Relaxed structures: BaMgOPo

Biaxial strain was applied to BaMgOPo in the (0001) plane. Positive strain is tensile. Indices refer to the conventional cell of the ordered crystal (P63mc). The atoms and the rest of the lattice relaxed, so that the only stress is the imposed one.

BaMgOPo (P63mc), relaxed in HSE06 (our DFT code):
{"group": "P6_3mc", "cell": {"a": 4.449, "c": 13.292}, "sites": [["Ba", "2b", "1/3", "2/3", 0.9991], ["Mg", "2a", 0, 0, 0.1954], ["O", "2a", 0, 0, 0.0531], ["Po", "2b", "1/3", "2/3", 0.2904]]}

BaMgOPo (P63mc), relaxed in PBEsol+D3(BJ)-ATM+SOC (our DFT code):
{"group": "P6_3mc", "cell": {"a": 4.367, "c": 12.958}, "sites": [["Ba", "2b", "1/3", "2/3", 0.9978], ["Mg", "2a", 0, 0, 0.1958], ["O", "2a", 0, 0, 0.0496], ["Po", "2b", "1/3", "2/3", 0.2948]]}

BaMgOPo (P63mc), relaxed in r2SCAN+D4 (our DFT code):
{"group": "P6_3mc", "cell": {"a": 4.45, "c": 13.191}, "sites": [["Ba", "2b", "1/3", "2/3", 0.9983], ["Mg", "2a", 0, 0, 0.1961], ["O", "2a", 0, 0, 0.0526], ["Po", "2b", "1/3", "2/3", 0.291]]}

BaMgOPo (P63mc), relaxed in HISS+SOC (our DFT code):
{"group": "P6_3mc", "cell": {"a": 4.44, "c": 13.279}, "sites": [["Ba", "2b", "1/3", "2/3", 0.9986], ["Mg", "2a", 0, 0, 0.1952], ["O", "2a", 0, 0, 0.0535], ["Po", "2b", "1/3", "2/3", 0.2907]]}

BaMgOPo (P63mc), relaxed in LDA (SIESTA):
{"group": "P6_3mc", "cell": {"a": 4.383, "c": 13.018}, "sites": [["Ba", "2b", "1/3", "2/3", 0.9977], ["Mg", "2a", 0, 0, 0.1959], ["O", "2a", 0, 0, 0.0501], ["Po", "2b", "1/3", "2/3", 0.2943]]}

BaMgOPo (P63mc), +1% biaxial strain in the (0001) plane, relaxed in HSE06 (our DFT code):
{"group": "P6_3mc", "cell": {"a": 4.493, "c": 13.202}, "sites": [["Ba", "2b", "1/3", "2/3", 0.9996], ["Mg", "2a", 0, 0, 0.1958], ["O", "2a", 0, 0, 0.0526], ["Po", "2b", "1/3", "2/3", 0.29]]}

BaMgOPo (P63mc), +1% biaxial strain in the (0001) plane, relaxed in PBEsol (VASP):
{"group": "P6_3mc", "cell": {"a": 4.457, "c": 13.025}, "sites": [["Ba", "2b", "1/3", "2/3", 0.999], ["Mg", "2a", 0, 0, 0.1962], ["O", "2a", 0, 0, 0.0502], ["Po", "2b", "1/3", "2/3", 0.2925]]}

BaMgOPo (P63mc), +1% biaxial strain in the (0001) plane, relaxed in r2SCAN (our DFT code):
{"group": "P6_3mc", "cell": {"a": 4.509, "c": 13.154}, "sites": [["Ba", "2b", "1/3", "2/3", 0.999], ["Mg", "2a", 0, 0, 0.1963], ["O", "2a", 0, 0, 0.0524], ["Po", "2b", "1/3", "2/3", 0.2902]]}

BaMgOPo (P63mc), +1% biaxial strain in the (0001) plane, relaxed in r2SCAN+D4 (our DFT code):
{"group": "P6_3mc", "cell": {"a": 4.495, "c": 13.093}, "sites": [["Ba", "2b", "1/3", "2/3", 0.9987], ["Mg", "2a", 0, 0, 0.1965], ["O", "2a", 0, 0, 0.0521], ["Po", "2b", "1/3", "2/3", 0.2906]]}

BaMgOPo (P63mc), +1% biaxial strain in the (0001) plane, relaxed in HISS+SOC (our DFT code):
{"group": "P6_3mc", "cell": {"a": 4.485, "c": 13.181}, "sites": [["Ba", "2b", "1/3", "2/3", 0.999], ["Mg", "2a", 0, 0, 0.1957], ["O", "2a", 0, 0, 0.053], ["Po", "2b", "1/3", "2/3", 0.2903]]}

BaMgOPo (P63mc), +1% biaxial strain in the (0001) plane, relaxed in LDA (SIESTA):
{"group": "P6_3mc", "cell": {"a": 4.427, "c": 12.904}, "sites": [["Ba", "2b", "1/3", "2/3", 0.9982], ["Mg", "2a", 0, 0, 0.1965], ["O", "2a", 0, 0, 0.0494], ["Po", "2b", "1/3", "2/3", 0.2939]]}

BaMgOPo (P63mc), +2% biaxial strain in the (0001) plane, relaxed in HSE06 (our DFT code):
{"group": "P6_3mc", "cell": {"a": 4.537, "c": 13.112}, "sites": [["Ba", "2b", "1/3", "2/3", 0], ["Mg", "2a", 0, 0, 0.1962], ["O", "2a", 0, 0, 0.0522], ["Po", "2b", "1/3", "2/3", 0.2896]]}

BaMgOPo (P63mc), +2% biaxial strain in the (0001) plane, relaxed in PBEsol (VASP):
{"group": "P6_3mc", "cell": {"a": 4.501, "c": 12.926}, "sites": [["Ba", "2b", "1/3", "2/3", 0.9994], ["Mg", "2a", 0, 0, 0.1967], ["O", "2a", 0, 0, 0.0497], ["Po", "2b", "1/3", "2/3", 0.2922]]}

BaMgOPo (P63mc), +2% biaxial strain in the (0001) plane, relaxed in r2SCAN (our DFT code):
{"group": "P6_3mc", "cell": {"a": 4.553, "c": 13.062}, "sites": [["Ba", "2b", "1/3", "2/3", 0.9993], ["Mg", "2a", 0, 0, 0.1968], ["O", "2a", 0, 0, 0.052], ["Po", "2b", "1/3", "2/3", 0.2899]]}

BaMgOPo (P63mc), +2% biaxial strain in the (0001) plane, relaxed in r2SCAN+D4 (our DFT code):
{"group": "P6_3mc", "cell": {"a": 4.54, "c": 13.0}, "sites": [["Ba", "2b", "1/3", "2/3", 0.999], ["Mg", "2a", 0, 0, 0.197], ["O", "2a", 0, 0, 0.0516], ["Po", "2b", "1/3", "2/3", 0.2904]]}

BaMgOPo (P63mc), +2% biaxial strain in the (0001) plane, relaxed in HISS+SOC (our DFT code):
{"group": "P6_3mc", "cell": {"a": 4.529, "c": 13.088}, "sites": [["Ba", "2b", "1/3", "2/3", 0.9994], ["Mg", "2a", 0, 0, 0.1961], ["O", "2a", 0, 0, 0.0526], ["Po", "2b", "1/3", "2/3", 0.29]]}

BaMgOPo (P63mc), +2% biaxial strain in the (0001) plane, relaxed in LDA (SIESTA):
{"group": "P6_3mc", "cell": {"a": 4.47, "c": 12.796}, "sites": [["Ba", "2b", "1/3", "2/3", 0.9986], ["Mg", "2a", 0, 0, 0.197], ["O", "2a", 0, 0, 0.0487], ["Po", "2b", "1/3", "2/3", 0.2936]]}

BaMgOPo (P63mc), +3% biaxial strain in the (0001) plane, relaxed in HSE06 (our DFT code):
{"group": "P6_3mc", "cell": {"a": 4.582, "c": 13.025}, "sites": [["Ba", "2b", "1/3", "2/3", 0.0003], ["Mg", "2a", 0, 0, 0.1966], ["O", "2a", 0, 0, 0.0518], ["Po", "2b", "1/3", "2/3", 0.2893]]}

BaMgOPo (P63mc), +3% biaxial strain in the (0001) plane, relaxed in PBEsol (VASP):
{"group": "P6_3mc", "cell": {"a": 4.545, "c": 12.831}, "sites": [["Ba", "2b", "1/3", "2/3", 0.9996], ["Mg", "2a", 0, 0, 0.1972], ["O", "2a", 0, 0, 0.0492], ["Po", "2b", "1/3", "2/3", 0.2919]]}

BaMgOPo (P63mc), +3% biaxial strain in the (0001) plane, relaxed in r2SCAN (our DFT code):
{"group": "P6_3mc", "cell": {"a": 4.598, "c": 12.973}, "sites": [["Ba", "2b", "1/3", "2/3", 0.9996], ["Mg", "2a", 0, 0, 0.1972], ["O", "2a", 0, 0, 0.0515], ["Po", "2b", "1/3", "2/3", 0.2897]]}

BaMgOPo (P63mc), +3% biaxial strain in the (0001) plane, relaxed in PBEsol+D3(BJ)-ATM+SOC (our DFT code):
{"group": "P6_3mc", "cell": {"a": 4.498, "c": 12.629}, "sites": [["Ba", "2b", "1/3", "2/3", 0.9988], ["Mg", "2a", 0, 0, 0.1975], ["O", "2a", 0, 0, 0.0477], ["Po", "2b", "1/3", "2/3", 0.294]]}

BaMgOPo (P63mc), +3% biaxial strain in the (0001) plane, relaxed in r2SCAN+D4 (our DFT code):
{"group": "P6_3mc", "cell": {"a": 4.584, "c": 12.91}, "sites": [["Ba", "2b", "1/3", "2/3", 0.9992], ["Mg", "2a", 0, 0, 0.1974], ["O", "2a", 0, 0, 0.0512], ["Po", "2b", "1/3", "2/3", 0.2902]]}

BaMgOPo (P63mc), +3% biaxial strain in the (0001) plane, relaxed in HISS+SOC (our DFT code):
{"group": "P6_3mc", "cell": {"a": 4.574, "c": 13.0}, "sites": [["Ba", "2b", "1/3", "2/3", 0.9997], ["Mg", "2a", 0, 0, 0.1965], ["O", "2a", 0, 0, 0.0521], ["Po", "2b", "1/3", "2/3", 0.2897]]}

BaMgOPo (P63mc), +3% biaxial strain in the (0001) plane, relaxed in LDA (SIESTA):
{"group": "P6_3mc", "cell": {"a": 4.514, "c": 12.69}, "sites": [["Ba", "2b", "1/3", "2/3", 0.9989], ["Mg", "2a", 0, 0, 0.1975], ["O", "2a", 0, 0, 0.0481], ["Po", "2b", "1/3", "2/3", 0.2934]]}

BaMgOPo (P63mc), +3% biaxial strain in the (0001) plane, other dimensions held, relaxed in HSE06 (our DFT code):
{"group": "P6_3mc", "cell": {"a": 4.582, "c": 13.294}, "sites": [["Ba", "2b", "1/3", "2/3", 0.0013], ["Mg", "2a", 0, 0, 0.1956], ["O", "2a", 0, 0, 0.0531], ["Po", "2b", "1/3", "2/3", 0.288]]}

BaMgOPo (P63mc), +3% biaxial strain in the (0001) plane, other dimensions held, relaxed in PBEsol (VASP):
{"group": "P6_3mc", "cell": {"a": 4.545, "c": 13.13}, "sites": [["Ba", "2b", "1/3", "2/3", 0.0006], ["Mg", "2a", 0, 0, 0.1961], ["O", "2a", 0, 0, 0.0509], ["Po", "2b", "1/3", "2/3", 0.2905]]}

BaMgOPo (P63mc), +3% biaxial strain in the (0001) plane, other dimensions held, relaxed in r2SCAN (our DFT code):
{"group": "P6_3mc", "cell": {"a": 4.598, "c": 13.246}, "sites": [["Ba", "2b", "1/3", "2/3", 0.0004], ["Mg", "2a", 0, 0, 0.1962], ["O", "2a", 0, 0, 0.053], ["Po", "2b", "1/3", "2/3", 0.2884]]}

BaMgOPo (P63mc), +3% biaxial strain in the (0001) plane, other dimensions held, relaxed in r2SCAN+D4 (our DFT code):
{"group": "P6_3mc", "cell": {"a": 4.584, "c": 13.191}, "sites": [["Ba", "2b", "1/3", "2/3", 0.0001], ["Mg", "2a", 0, 0, 0.1963], ["O", "2a", 0, 0, 0.0527], ["Po", "2b", "1/3", "2/3", 0.2889]]}

BaMgOPo (P63mc), +3% biaxial strain in the (0001) plane, other dimensions held, relaxed in HISS+SOC (our DFT code):
{"group": "P6_3mc", "cell": {"a": 4.574, "c": 13.281}, "sites": [["Ba", "2b", "1/3", "2/3", 0.0007], ["Mg", "2a", 0, 0, 0.1954], ["O", "2a", 0, 0, 0.0536], ["Po", "2b", "1/3", "2/3", 0.2884]]}

BaMgOPo (P63mc), +3% biaxial strain in the (0001) plane, other dimensions held, relaxed in LDA (SIESTA):
{"group": "P6_3mc", "cell": {"a": 4.514, "c": 13.019}, "sites": [["Ba", "2b", "1/3", "2/3", 0.9996], ["Mg", "2a", 0, 0, 0.1963], ["O", "2a", 0, 0, 0.05], ["Po", "2b", "1/3", "2/3", 0.2921]]}
